Relaxed structures: amorphous SiO2/HfO2 with an oxide layer of 75% Cs and 25% Ac

Each slab has the added oxide between SiO2 below and HfO2 above. Learned potentials melted, quenched and relaxed it. DFT then relaxed only its middle, for up to 12 steps.

A slab (Ac2Cs6Hf24O102Si24), relaxed in r2SCAN:
158
Lattice="10.5 0 0 0 10.5 0 0 0 30" pbc="T T F"
O 1.528 5.65 5.137
O 10.086 7.745 5.237
O 2.357 2.89 5.339
O 7.409 8.107 5.325
O 4.692 8.739 5.278
O 2.846 0.21 5.386
O 0.362 1.265 5.412
O 3.949 4.829 5.762
Si 0.961 7.053 5.819
O 2.122 8.178 5.757
O 8.904 10.155 5.806
Si 1.901 1.433 5.9
Si 2.369 4.428 5.892
O 8.444 2.309 6.038
Si 8.849 8.543 5.958
Si 3.306 9.261 5.984
O 6.804 4.389 6.051
Si 5.981 8.136 6.088
Si 9.491 1.085 6.258
Si 5.364 5.053 6.532
O 5.612 6.641 6.572
Si 8.04 3.655 6.861
O 9.398 4.539 7.113
O 1.598 4.3 7.348
O 0.579 6.617 7.336
O 6.166 9.104 7.396
O 1.927 1.31 7.533
O 8.875 8.168 7.532
O 3.611 9.394 7.584
O 9.86 1.13 7.845
Si 0.256 5.11 7.851
O 5.057 4.369 7.963
O 7.438 3.297 8.338
Si 4.966 9.235 8.475
Si 0.757 1.27 8.65
Si 6.082 3.805 9.055
Si 8.929 8.302 9.123
O 0.053 5.161 9.439
O 4.936 7.887 9.379
O 1.064 10.441 9.531
O 5.131 10.445 9.555
O 0.741 2.501 9.659
O 10.436 8.138 9.677
O 8.01 7.142 9.813
O 8.374 9.704 9.78
O 5.316 2.659 9.892
O 6.311 5.02 10.088
O 2.568 8.363 10.133
Si 1.115 9.024 10.345
Si 3.975 7.863 10.696
O 2.895 3.082 11.05
Si 0.276 5.477 11.049
Si 1.304 2.744 11.155
Si 5.218 10.44 11.181
Si 4.444 2.763 11.252
O 4.275 6.417 11.374
Si 8.108 6.866 11.417
Si 8.214 9.858 11.391
Si 5.57 5.442 11.459
O 1.349 6.5 11.498
O 9.281 5.832 11.71
O 4.512 9.064 11.716
O 6.742 10.447 11.717
O 0.516 3.994 11.761
O 4.571 1.266 11.889
O 0.873 9.376 11.91
O 9.242 0.376 12.088
O 1.142 1.482 12.13
O 5.094 4.009 12.135
O 8.325 8.364 12.078
O 6.758 6.294 12.182
Si 0.286 0.196 12.679
O 0.342 0.115 14.244
Cs 0.777 6.583 14.327
Cs 6.318 8.613 14.405
Cs 7.462 2.644 14.48
Cs 2.204 2.729 14.862
O 7.783 0.127 16
O 10.094 2.763 16.297
O 6.867 6.552 16.348
O 0.629 8.279 16.546
Ac 10.158 0.168 16.62
O 5.31 1.595 16.578
O 4.361 4.09 16.607
Cs 3.37 9.154 16.855
O 7.548 3.696 17.401
Hf 5.954 4.912 17.382
O 2.496 1.39 17.524
Hf 6.733 0.683 17.556
Hf 9.585 3.976 17.701
O 0.576 5.405 17.811
Hf 4.038 2.522 17.99
Hf 7.268 7.657 17.973
O 9.002 8.806 18.092
Hf 0.186 7.489 18.245
O 6.06 9.378 18.182
O 8.732 6.162 18.519
O 5.603 6.613 18.535
O 8.468 0.727 18.716
O 5.197 4.214 19.133
O 1.382 9.325 19.063
O 5.035 1.065 19.16
O 10.423 3.243 19.28
O 2.646 3.346 19.319
O 1.829 6.839 19.38
Hf 1.456 4.866 19.738
Ac 1.457 1.328 19.948
O 7.404 7.981 20.069
Hf 8.703 9.691 20.086
Hf 5.131 9.823 20.193
O 4.104 7.988 20.259
Hf 4.99 5.978 20.356
O 10.048 7.96 20.356
Cs 7.307 2.729 20.503
Hf 8.675 6.44 20.588
Hf 2.049 8.38 20.648
O 10.233 0.024 21.02
O 3.22 5.317 20.977
O 10.341 5.286 20.96
O 6.872 5.485 21.007
O 3.228 10.225 20.957
O 6.888 10.333 20.967
O 1.589 1.405 22.633
O 5.09 1.403 22.635
O 8.593 1.406 22.635
O 1.593 6.653 22.633
O 5.091 6.653 22.63
O 8.591 6.655 22.633
O 1.595 4.127 22.829
O 5.093 4.127 22.83
O 8.593 4.128 22.828
O 1.597 9.378 22.831
O 5.093 9.377 22.831
O 8.593 9.379 22.829
Hf 3.344 5.242 23.117
Hf 6.843 5.242 23.116
Hf 10.344 5.242 23.115
Hf 3.346 10.492 23.12
Hf 6.843 10.492 23.12
Hf 10.345 10.492 23.118
Hf 1.594 2.655 24.218
Hf 5.094 2.656 24.22
Hf 8.594 2.656 24.218
Hf 1.595 7.905 24.217
Hf 5.093 7.904 24.217
Hf 8.592 7.906 24.217
O 3.341 1.364 24.59
O 6.843 1.363 24.59
O 10.344 1.36 24.59
O 3.344 3.805 24.647
O 6.844 3.804 24.644
O 10.344 3.801 24.64
O 3.345 6.613 24.587
O 6.842 6.612 24.587
O 10.342 6.61 24.587
O 10.344 9.05 24.641
O 3.344 9.054 24.649
O 6.843 9.053 24.645

A slab (Ac2Cs6Hf24O102Si24), relaxed in r2SCAN:
158
Lattice="10.5 0 0 0 10.5 0 0 0 31" pbc="T T F"
O 2.196 9.582 5.491
O 3.457 1.497 5.63
O 4.907 9.695 5.649
O 2.229 6.995 5.776
O 3.56 4.339 5.873
O 10.252 8.343 6.006
Si 3.481 10.419 6.061
Si 1.383 8.343 6.21
O 7.583 8.795 6.261
Si 2.72 5.62 6.54
Si 3.714 2.834 6.56
Si 6.082 9.27 6.726
O 9.355 0.16 6.846
O 10.402 2.577 6.771
O 1.267 4.969 6.861
Si 9.071 9.065 6.917
O 5.261 2.635 7.08
O 6.335 0.138 7.541
Si 0.986 3.529 7.535
Si 9.438 1.567 7.627
O 5.471 8.047 7.59
O 2.467 2.821 7.657
O 3.37 10.364 7.702
O 7.912 2.169 7.78
O 3.667 6.087 7.786
O 1.453 8.596 7.816
Si 6.341 1.71 7.896
O 9.073 8.654 8.506
Si 4.519 7.212 8.599
Si 2.511 9.425 8.719
O 0.241 3.894 8.908
O 10.253 1.353 9.021
O 9.43 6.233 9.246
O 3.45 8.221 9.31
O 5.993 1.822 9.499
O 5.381 6.477 9.746
O 1.414 10.046 9.667
Si 8.975 7.706 9.785
Si 10.093 4.916 9.998
Si 0.982 1.049 10.163
O 2.804 1.245 10.432
O 7.463 7.942 10.403
O 0.93 2.672 10.873
O 9.026 4.067 10.88
Si 6.16 7.168 11.009
O 10.021 8.058 10.992
Si 6.16 2.178 11.06
O 0.602 5.673 11.063
Cs 3.216 4.533 11.235
O 5.993 3.77 11.29
O 2.24 7.695 11.383
O 0.396 0.525 11.705
O 7.684 1.889 11.666
Si 0.719 7.196 11.685
O 4.992 8.017 11.785
Si 3.389 0.958 11.89
O 4.97 1.431 11.93
O 6.795 6.116 12.031
Si 8.662 3.149 12.168
Si 0.802 1.982 12.324
Si 3.454 8.284 12.317
O 3.355 9.913 12.43
Si 6.341 4.66 12.655
O 2.341 1.808 12.948
O 9.994 2.658 13.04
O 7.768 4.018 13.195
O 0.568 7.3 13.293
Cs 8.924 9.846 13.587
O 5.196 4.76 13.689
O 3.17 7.538 13.726
O 1.676 5.237 14.404
Si 1.772 6.861 14.423
Cs 7.386 6.659 15.427
Cs 2.341 10.383 15.484
Hf 0.6 4.151 15.797
O 1.587 7.546 15.827
O 0.585 2.183 16.027
Cs 5.095 3.235 16.075
O 9.261 4.605 16.069
O 9.435 0.103 16.177
Si 10.09 1.272 17.029
O 1.307 4.756 17.436
O 6.757 5.046 17.748
O 9.033 2.289 17.76
O 3.111 2.368 17.932
O 3.886 5.389 17.91
Hf 8.585 4.371 18.038
Cs 6.899 10.2 17.967
O 3.091 9.773 18.183
Ac 2.365 7.399 18.271
O 0.422 0.769 18.394
O 9.482 6.006 18.548
Hf 2.626 4.088 18.816
Hf 2.461 0.866 19.088
Hf 5.521 5.712 19.244
O 4.757 7.5 19.342
O 1.114 2.817 19.941
O 8.504 3.46 19.854
O 0.7 8.076 19.901
O 8.221 8.48 19.889
Hf 9.642 1.703 20.144
O 4.486 4.165 20.067
O 4.374 1.272 20.246
O 1.891 5.354 20.24
Hf 9.52 7.046 20.23
O 7.867 0.739 20.364
O 7.082 5.69 20.583
O 2.237 0.037 20.862
Ac 4.531 9.286 21.097
O 10.097 0.187 21.38
Hf 4.59 2.779 21.439
O 9.81 5.451 21.5
Hf 8.208 9.617 21.536
Hf 1.007 4.145 21.554
Hf 8.065 4.319 21.622
Hf 1.043 9.202 21.617
O 9.795 2.908 21.976
O 6.465 3.034 22.077
O 2.744 3.095 22.114
O 2.712 8.17 22.093
O 9.716 8.197 22.08
O 6.523 8.614 22.082
O 1.087 4.266 23.735
O 4.586 4.265 23.737
O 8.089 4.267 23.736
O 1.087 9.514 23.718
O 4.583 9.513 23.717
O 8.086 9.514 23.719
O 1.088 1.743 23.926
O 4.591 1.741 23.926
O 8.09 1.743 23.927
O 1.087 6.988 23.918
O 4.588 6.989 23.92
O 8.088 6.988 23.919
Hf 2.84 2.857 24.222
Hf 6.339 2.857 24.223
Hf 9.839 2.859 24.222
Hf 2.838 8.106 24.202
Hf 6.338 8.105 24.202
Hf 9.838 8.104 24.202
Hf 1.089 0.268 25.305
Hf 4.589 0.267 25.305
Hf 8.09 0.268 25.306
Hf 1.088 5.524 25.315
Hf 4.588 5.525 25.316
Hf 8.088 5.525 25.316
O 2.839 1.418 25.742
O 6.341 1.417 25.744
O 9.839 1.417 25.744
O 2.836 4.233 25.691
O 6.338 4.233 25.69
O 9.837 4.233 25.691
O 2.837 6.674 25.735
O 6.338 6.675 25.737
O 9.838 6.674 25.737
O 2.839 9.48 25.67
O 6.337 9.479 25.669
O 9.841 9.478 25.67

A slab (Ac2Cs6Hf24O102Si24), relaxed in r2SCAN:
158
Lattice="10.5 0 0 0 10.5 0 0 0 31" pbc="T T F"
O 2.996 5.014 5.36
O 5.246 6.572 5.701
O 5.366 3.873 5.761
Si 4.455 5.193 6.063
O 0.257 4.085 6.324
O 7.318 8.254 6.295
Si 1.819 4.564 6.428
O 7.016 1.911 6.5
O 10.146 8.079 6.649
Si 5.887 7.631 6.786
O 3.101 0.407 6.881
O 2.465 3.141 6.949
Si 5.922 2.995 7.021
O 4.772 8.794 7.038
O 1.563 6.036 7.091
Si 8.675 8.676 7.133
O 8.685 10.321 7.182
Si 8.118 1.306 7.534
Si 0.922 7.451 7.53
O 2.119 8.527 7.467
Si 3.167 1.871 7.629
O 9.255 2.443 7.645
Si 3.418 9.474 7.614
O 4.248 5.209 7.721
O 4.739 2.2 7.777
Si 10.026 3.853 7.778
O 6.521 4.073 8.112
O 9.201 5.213 8.178
O 6.17 6.789 8.159
Si 5.619 5.339 8.631
O 8.483 7.932 8.559
O 7.323 1.287 8.948
O 0.644 3.569 8.932
O 0.328 7.123 9.024
O 2.486 1.594 9.085
Si 9.276 6.598 9.077
O 3.622 9.763 9.217
O 2.691 5.004 9.972
O 5.401 5.513 10.231
Ac 3.245 7.458 10.202
Si 1.442 4.1 10.3
Si 7.385 1.072 10.534
O 8.647 6.147 10.473
Si 2.306 1.256 10.635
O 8.707 0.192 10.901
O 6.101 0.205 10.953
O 1.407 10.424 11.06
O 1.63 2.68 11.159
O 0.553 5.101 11.319
O 3.684 1.069 11.445
O 7.545 2.421 11.394
O 8.103 8.325 11.744
O 4.293 8.84 11.693
Si 4.729 10.363 11.743
O 1.217 7.788 11.816
Si 5.508 5.369 11.875
Si 8.287 6.745 11.924
Si 8.684 9.74 12.194
O 5.764 3.902 12.421
Si 0.638 6.3 12.407
O 6.789 6.281 12.351
Si 1.19 9.43 12.364
O 4.133 5.962 12.511
Si 7.203 3.168 12.816
O 10.146 9.621 12.845
O 9.596 6.566 12.901
O 5.093 0.113 13.341
O 8.266 4.126 13.437
O 7.777 10.279 13.412
O 1.67 5.905 13.589
O 2.107 9.721 13.598
O 6.731 2.076 13.963
Si 3.302 5.827 14.012
Si 6.487 0.485 14.099
Cs 1.296 2.582 14.104
O 3.592 4.466 14.773
O 3.707 7.093 14.914
Cs 6.64 5.818 15.267
Ac 3.797 9.463 15.393
O 6.26 10.496 15.582
Cs 9.363 10.324 16.002
O 2.228 0.583 16.439
Cs 5.157 2.443 16.622
Cs 2.566 5.164 17.457
O 4.569 9.266 17.693
O 10.416 2.128 17.947
Hf 1.584 0.942 18.195
Cs 9.547 5.987 18.364
O 0.307 9.756 18.476
O 2.917 2.475 18.652
Hf 4.605 9.369 19.549
O 8.04 3.811 19.556
O 4.758 4.348 19.6
O 2.859 0.088 19.707
O 5.454 0.847 19.742
Hf 9.502 2.402 19.669
O 5.881 7.601 19.713
O 8.32 0.672 19.795
O 3.315 7.595 19.81
O 8.639 8.017 19.878
Hf 4.249 2.419 20.126
Hf 9.758 9.661 20.135
O 0.352 3.779 20.303
Hf 4.697 6.116 20.42
O 0.374 1.09 20.512
O 0.791 6.403 20.921
Hf 6.982 0.746 21.338
Hf 7.249 7.882 21.277
O 6.019 9.475 21.33
Hf 7.316 4.097 21.39
Hf 2.154 7.724 21.442
O 0.771 9.208 21.405
Hf 1.985 0.449 21.486
O 5.986 2.588 21.486
O 6.343 5.921 21.547
O 3.144 2.173 21.773
Hf 0.358 4.803 21.847
O 8.607 2.483 21.877
O 8.942 5.516 21.916
O 3.385 6.042 21.937
O 8.473 9.559 21.94
O 3.309 9.402 21.966
O 7.311 7.661 23.549
O 2.046 0.672 23.563
O 7.297 0.672 23.552
O 7.298 4.149 23.553
O 2.048 4.151 23.561
O 2.06 7.661 23.558
O 4.586 7.66 23.746
O 9.838 7.659 23.749
O 4.575 0.662 23.758
O 9.828 0.663 23.759
O 4.576 4.156 23.758
O 9.828 4.156 23.759
Hf 3.459 2.41 24.049
Hf 8.711 2.409 24.042
Hf 3.471 5.909 24.04
Hf 8.724 5.907 24.035
Hf 3.471 9.41 24.042
Hf 8.724 9.409 24.034
Hf 0.801 0.66 25.15
Hf 6.054 0.661 25.141
Hf 0.803 4.156 25.149
Hf 6.054 4.156 25.142
Hf 0.809 7.658 25.142
Hf 6.061 7.659 25.134
O 2.097 2.411 25.53
O 7.348 2.41 25.521
O 2.105 5.908 25.513
O 7.356 5.908 25.504
O 2.105 9.412 25.514
O 7.356 9.412 25.503
O 4.906 2.41 25.57
O 10.153 2.409 25.572
O 4.916 5.914 25.562
O 10.164 5.912 25.566
O 4.917 9.407 25.564
O 10.164 9.406 25.565

A slab (Ac2Cs6Hf24O102Si24), relaxed in r2SCAN:
158
Lattice="10.5 0 0 0 10.5 0 0 0 30" pbc="T T F"
O 10.183 8.895 5.012
O 0.717 1.18 5.235
O 9.416 6.224 5.283
O 10.373 3.712 5.361
O 7.665 4.291 5.632
O 4.187 0.811 5.73
Si 0.645 10.102 5.707
O 5.076 3.48 5.775
Si 9.2 7.764 5.778
O 7.568 8.087 5.832
O 2.51 2.918 5.912
Si 9.216 4.729 5.937
O 2.205 9.547 5.863
Si 0.905 2.618 6.037
O 4.89 8.663 6.185
Si 3.995 2.358 6.304
O 5.842 6.102 6.342
Si 6.223 4.49 6.38
Si 3.746 9.859 6.403
Si 6.169 7.696 6.64
O 10.27 10.38 7.04
O 9.73 7.758 7.313
O 9.373 4.705 7.567
O 0.59 2.769 7.657
O 4.166 2.169 7.924
O 6.368 3.982 7.908
O 3.679 10.112 8.023
Si 9.988 9.17 8.054
O 6.127 0.39 8.205
O 6.428 7.874 8.264
Si 10.389 3.931 8.579
Si 4.596 0.791 8.686
O 0.977 9.071 8.674
O 8.571 9.499 8.731
Si 7.245 10.269 9.316
Si 6.049 4.494 9.4
O 1.118 4.562 9.371
O 9.358 3.179 9.587
O 5.925 6.041 9.78
Si 6.841 7.477 9.753
O 1.638 6.953 9.96
O 7.718 1.119 10.107
O 4.806 3.708 10.097
O 4.329 0.92 10.237
Si 1.284 8.497 10.23
O 8.224 6.944 10.277
O 6.639 9.075 10.323
Cs 1.041 1.297 10.495
Si 1.486 5.511 10.649
Si 8.373 2.517 10.697
O 7.065 3.72 10.667
O 2.634 9.131 10.954
O 0.054 8.756 11.204
O 2.934 5.159 11.298
Si 5.551 3.513 11.545
O 0.368 5.378 11.764
O 4.417 7.362 11.847
Si 4.242 1.033 11.877
O 8.94 2.349 12.123
O 5.534 2.064 12.205
Si 3.638 8.772 12.192
Si 3.975 5.856 12.325
Ac 9.274 6.969 12.339
O 4.664 10.023 12.366
O 2.925 1.613 12.456
O 5.207 4.775 12.467
Cs 7.523 0.152 13.55
O 2.897 8.561 13.636
O 7.42 6.532 13.704
O 3.263 6.037 13.754
Cs 1.256 3.579 13.976
Si 3.329 7.383 14.724
Si 7.543 5.733 15.089
O 9.148 5.269 15.264
O 6.888 4.245 15.353
O 4.757 7.499 15.386
O 8.635 1.636 15.836
O 2.148 7.31 15.87
O 2.772 4.806 16.142
Cs 1.302 0.523 16.226
Hf 8.744 3.56 16.419
O 7.096 6.618 16.381
O 7.236 9.53 16.562
O 4.064 1.87 16.787
Cs 9.771 7.782 16.761
O 0.176 3.171 16.907
Ac 4.899 4.074 16.955
Si 2.434 6.097 16.992
Hf 5.863 8.146 17.062
O 4.357 9.435 17.274
Hf 7.783 0.738 17.429
O 7.315 2.84 17.74
O 1.182 5.964 18.044
O 3.639 6.418 18.055
Hf 4.206 0.617 18.197
O 9.113 4.687 18.354
O 9.261 0.356 18.623
Hf 0.574 4.008 18.63
O 6.188 0.524 18.702
O 2.615 3.776 18.86
O 2.461 0.169 19.015
O 5.888 4.936 19.034
O 6.33 7.688 18.983
Hf 7.603 4.089 19.498
Hf 2.506 6.348 19.913
O 1.426 7.954 19.915
O 0.257 2.574 19.988
O 4.53 2.279 20.061
Cs 9.139 7.869 20.242
Hf 5.687 6.476 20.366
Hf 9.589 1.061 20.503
O 7.755 2.38 20.477
O 3.952 7.655 20.523
Hf 2.535 9.453 20.536
Hf 6.12 1.021 20.643
Hf 2.937 3.298 20.691
O 1.257 4.951 20.767
O 4.047 5.011 20.976
O 7.522 5.453 20.965
O 4.405 10.342 21.033
O 0.697 10.386 21.07
O 7.806 10.426 21.07
O 2.517 1.307 22.668
O 6.016 1.304 22.668
O 9.523 1.309 22.67
O 2.515 6.556 22.666
O 6.02 6.553 22.664
O 9.527 6.558 22.667
O 2.513 4.029 22.865
O 6.016 4.026 22.861
O 9.517 4.029 22.861
O 2.518 9.279 22.867
O 6.017 9.276 22.862
O 9.519 9.279 22.866
Hf 4.264 5.141 23.146
Hf 7.765 5.141 23.149
Hf 0.766 5.146 23.15
Hf 0.768 10.394 23.154
Hf 4.266 10.393 23.153
Hf 7.766 10.391 23.153
Hf 2.513 2.556 24.253
Hf 6.013 2.555 24.253
Hf 9.516 2.558 24.253
Hf 2.517 7.805 24.253
Hf 6.017 7.803 24.251
Hf 9.52 7.807 24.255
O 0.767 1.264 24.626
O 4.265 1.259 24.626
O 7.762 1.26 24.624
O 0.767 6.512 24.627
O 4.268 6.508 24.62
O 7.768 6.51 24.62
O 0.763 3.706 24.68
O 4.265 3.701 24.674
O 7.765 3.702 24.676
O 4.269 8.949 24.678
O 0.769 8.955 24.683
O 7.765 8.951 24.679

A slab (Ac2Cs6Hf24O102Si24), relaxed in r2SCAN:
158
Lattice="10.5 0 0 0 10.5 0 0 0 30" pbc="T T F"
O 1.71 0.561 5.014
O 2.025 3.406 5.141
O 2.77 6.049 5.403
O 9.518 6.581 5.393
O 8.828 3.955 5.452
O 4.935 7.755 5.516
O 2.35 8.626 5.521
O 10.242 9.147 5.487
Si 1.447 2 5.734
O 10.325 1.927 5.857
Si 1.227 9.735 5.857
O 7.623 1.511 5.962
Si 3.375 7.465 5.972
Si 2.111 4.739 6.117
O 7.717 8.217 6.068
Si 8.882 2.516 6.229
Si 9.522 5.212 6.236
Si 9.323 7.994 6.176
Si 6.15 8.318 6.488
O 0.576 4.932 6.615
O 5.924 9.937 6.58
Si 6.875 0.625 7.128
O 2.175 1.933 7.192
O 3.033 4.495 7.413
O 1.116 10.161 7.446
O 8.635 5.38 7.603
O 3.365 7.484 7.597
O 9.944 7.774 7.682
O 8.842 2.826 7.827
O 5.944 7.46 7.868
O 8.086 10.448 7.973
O 5.98 1.523 8.12
Si 1.67 0.915 8.344
Si 8.258 4.146 8.579
Si 4.543 7.228 8.686
O 6.67 3.954 8.802
Si 3.345 4.414 8.995
O 0.726 1.855 9.241
Si 5.811 2.655 9.287
O 4.269 3.131 9.314
Si 10.197 8.051 9.269
O 2.784 0.371 9.373
O 4.189 5.778 9.366
Si 8.541 10.473 9.513
O 9.894 9.616 9.59
O 1.239 7.866 9.831
O 4.565 8.358 9.829
O 1.984 4.151 9.905
O 8.949 4.118 10.033
O 8.824 1.411 10.16
O 9.275 7.183 10.291
O 7.327 9.707 10.271
Si 1.151 2.843 10.482
O 6.24 2.179 10.769
Si 9.296 2.787 10.915
Si 2.627 0.46 10.992
O 2.198 1.967 11.427
Si 1.537 8.3 11.391
Si 4.373 8.792 11.36
O 1.485 9.931 11.515
O 4.035 10.381 11.552
O 3.074 7.926 11.878
Si 7.186 9.45 11.853
Si 9.314 7.222 11.964
O 5.785 8.597 12.145
Si 6.849 2.03 12.319
O 8.402 2.715 12.268
O 0.405 7.641 12.324
O 8.4 8.556 12.406
O 7.103 0.396 12.566
O 8.867 5.941 12.72
O 6.029 2.675 13.474
Cs 6.085 5.706 13.644
Cs 0.086 4.124 14.133
Cs 6.29 9.716 15.218
O 4.487 7.65 16.122
Cs 7.053 3.047 16.302
Cs 1.684 7.795 16.407
O 8.601 0.578 16.709
Cs 3.352 1.591 16.664
O 0.64 2.896 16.727
O 7.278 7.318 16.749
O 4.989 4.798 17.366
Hf 5.573 6.751 17.449
Hf 10.172 1.337 17.526
O 1.047 10.389 17.486
Ac 8.043 9.239 18.479
Ac 1.08 4.353 18.788
O 9.411 2.861 18.965
O 5.754 8.144 18.974
O 10.244 8.194 19.015
O 3.125 3.073 19.072
O 6.074 0.329 19.198
O 6.426 3.124 19.225
O 9.54 5.617 19.246
O 3.131 5.785 19.176
O 2.843 8.436 19.229
O 9.882 0.365 19.343
O 6.454 5.69 19.321
O 2.922 0.435 19.393
Hf 4.661 4.348 19.485
Hf 1.143 9.644 19.53
Hf 8.04 4.328 19.767
Hf 4.497 9.631 19.775
O 1.032 2.831 20.746
Hf 9.848 7.029 20.706
O 8.043 8.081 20.654
Hf 6.348 1.689 20.766
Hf 9.746 1.721 20.839
Hf 2.879 1.882 20.79
Hf 2.856 7.008 20.785
Hf 6.304 7.049 20.852
O 4.65 2.927 21.052
O 1.108 8.213 21.13
O 8.092 2.956 21.218
O 4.627 5.636 21.246
O 1.111 5.75 21.165
O 4.579 8.209 21.215
O 1.073 0.374 21.27
O 4.617 0.425 21.344
O 8.041 0.464 21.275
O 8.058 5.65 21.346
O 2.835 1.572 22.942
O 6.335 1.579 22.948
O 9.829 1.576 22.937
O 2.844 6.821 22.938
O 6.35 6.827 22.942
O 9.834 6.822 22.933
O 2.84 4.293 23.138
O 6.339 4.3 23.145
O 9.839 4.294 23.134
O 2.842 9.545 23.13
O 6.34 9.549 23.137
O 9.837 9.548 23.127
Hf 1.088 0.16 23.416
Hf 4.59 0.164 23.428
Hf 8.088 0.168 23.422
Hf 1.089 5.407 23.42
Hf 4.59 5.412 23.427
Hf 8.092 5.415 23.424
Hf 2.836 2.822 24.53
Hf 6.337 2.829 24.534
Hf 9.835 2.823 24.526
Hf 2.841 8.074 24.52
Hf 6.345 8.077 24.526
Hf 9.84 8.076 24.516
O 1.081 1.526 24.891
O 4.583 1.53 24.904
O 8.088 1.534 24.9
O 1.09 6.779 24.886
O 4.595 6.78 24.897
O 8.1 6.783 24.899
O 1.091 9.221 24.941
O 8.093 9.227 24.948
O 1.087 3.97 24.954
O 4.584 3.973 24.958
O 8.089 3.977 24.955
O 4.59 9.221 24.95

A slab (Ac2Cs6Hf24O102Si24), relaxed in r2SCAN:
158
Lattice="10.5 0 0 0 10.5 0 0 0 31" pbc="T T F"
O 8.546 9.016 5.467
O 9.991 1.163 5.664
O 8.214 6.169 5.697
O 1.482 3.083 6.092
O 9.409 3.753 6.109
Si 7.879 7.685 6.23
Si 9.007 10.452 6.218
O 6.736 4.058 6.293
O 7.59 0.715 6.435
O 2.165 5.665 6.376
O 6.249 7.796 6.386
Si 10.462 2.546 6.453
Si 8.198 4.75 6.54
O 4.088 3.887 6.713
O 3.49 7.952 6.679
Si 2.477 4.132 6.86
O 5.176 10.099 6.902
Si 4.969 8.501 7.124
Si 5.566 3.624 7.341
Si 2.273 7.023 7.274
O 0.841 7.789 7.323
Si 6.334 0.602 7.454
O 9.816 9.944 7.544
O 5.664 2.043 7.654
O 8.616 7.689 7.668
O 10.492 2.224 8.036
Si 10.016 8.405 8.044
O 8.33 4.993 8.156
O 2.137 4.033 8.445
O 5.89 4.426 8.74
O 4.992 8.235 8.713
O 6.987 0.029 8.819
O 2.608 6.528 8.799
Si 7.31 4.896 9.42
Si 0.005 1.667 9.526
Si 2.073 5.173 9.637
O 10.084 8.322 9.633
O 1.095 0.525 9.822
O 9.011 1.235 9.848
Si 4.146 8.589 10.025
O 2.562 8.992 9.966
Si 7.654 0.487 10.211
O 0.493 5.292 10.194
O 8.407 4.04 10.334
O 7.064 6.166 10.4
O 0.348 2.822 10.578
O 4.846 9.848 10.816
O 6.639 1.508 10.928
Si 9.977 4.156 10.855
O 3.035 4.862 10.88
Si 1.664 9.978 10.902
O 4.262 7.316 10.975
Si 9.499 8.709 11.084
O 8.198 9.695 11.06
O 0.374 9.353 11.736
O 5.005 3.493 11.944
Si 7.537 6.584 11.919
O 8.973 7.38 11.859
O 2.665 0.103 12.05
Si 5.993 2.246 12.232
Si 4.26 10.233 12.293
Si 3.707 4.484 12.358
O 9.749 4.136 12.456
Si 4.797 7.366 12.486
O 6.406 7.577 12.501
O 5.103 0.984 12.908
O 7.599 5.38 12.976
O 4.337 5.922 13.037
O 7.291 2.771 13.057
O 4.274 8.809 13.155
O 2.721 3.875 13.393
Si 8.377 3.994 13.409
Cs 0.901 1.99 14.154
Cs 0.837 6.544 14.779
O 8.9 3.796 14.865
Cs 6.553 7.468 15.75
Cs 7.454 0.85 15.943
O 9.289 6.845 16.522
Cs 4.511 4.089 17.011
Cs 3.734 9.254 17.339
Ac 8.592 4.48 17.409
O 0.626 9.143 17.555
O 7.661 9.263 17.633
O 6.952 2.685 17.696
O 6.692 5.744 17.724
Hf 9.376 8.241 17.874
O 0.023 4.534 19.115
O 5.41 0.563 19.299
O 2.718 0.314 19.376
Ac 1.363 2.387 19.353
O 2.737 4.462 19.424
O 5.429 7.739 19.403
O 0.012 0.434 19.458
O 0.06 7.545 19.483
O 2.604 7.609 19.495
O 8.054 7.585 19.5
O 7.893 0.682 19.638
O 5.403 4.156 19.556
Hf 6.618 2.362 19.724
O 7.904 4.206 19.655
Hf 6.687 9.444 19.739
Hf 6.513 5.938 19.78
Hf 1.249 9.359 19.801
Hf 1.371 5.936 19.954
Hf 4.007 0.602 20.986
Hf 4.001 4.131 21.049
Hf 4.012 7.708 21.034
Hf 9.257 0.658 21.078
O 10.314 2.472 21.102
Hf 9.234 4.164 21.129
O 5.108 2.319 21.168
O 5.063 5.959 21.246
Hf 9.234 7.594 21.165
O 5.157 9.422 21.241
O 10.379 9.321 21.332
O 2.629 2.4 21.403
O 10.413 5.857 21.392
O 7.83 2.432 21.521
O 7.813 5.952 21.517
O 7.836 9.336 21.468
O 2.578 9.366 21.491
O 2.572 5.908 21.557
O 3.726 0.641 23.178
O 8.978 0.643 23.187
O 3.725 4.145 23.18
O 8.975 4.146 23.187
O 3.727 7.644 23.178
O 8.978 7.642 23.185
O 1.199 0.648 23.378
O 6.451 0.65 23.378
O 1.197 4.148 23.375
O 6.45 4.149 23.378
O 1.2 7.647 23.377
O 6.451 7.649 23.38
Hf 2.313 2.399 23.663
Hf 7.565 2.399 23.67
Hf 2.314 5.898 23.663
Hf 7.565 5.899 23.672
Hf 2.315 9.398 23.663
Hf 7.566 9.399 23.671
Hf 4.978 0.647 24.763
Hf 10.23 0.647 24.77
Hf 4.978 4.148 24.764
Hf 10.23 4.147 24.769
Hf 4.978 7.648 24.765
Hf 10.23 7.647 24.769
O 3.683 2.396 25.133
O 8.935 2.399 25.143
O 3.685 5.899 25.135
O 8.935 5.899 25.145
O 3.685 9.396 25.136
O 8.937 9.395 25.144
O 0.876 2.399 25.191
O 6.124 2.398 25.191
O 0.878 5.897 25.189
O 6.125 5.898 25.192
O 0.877 9.399 25.19
O 6.125 9.4 25.191
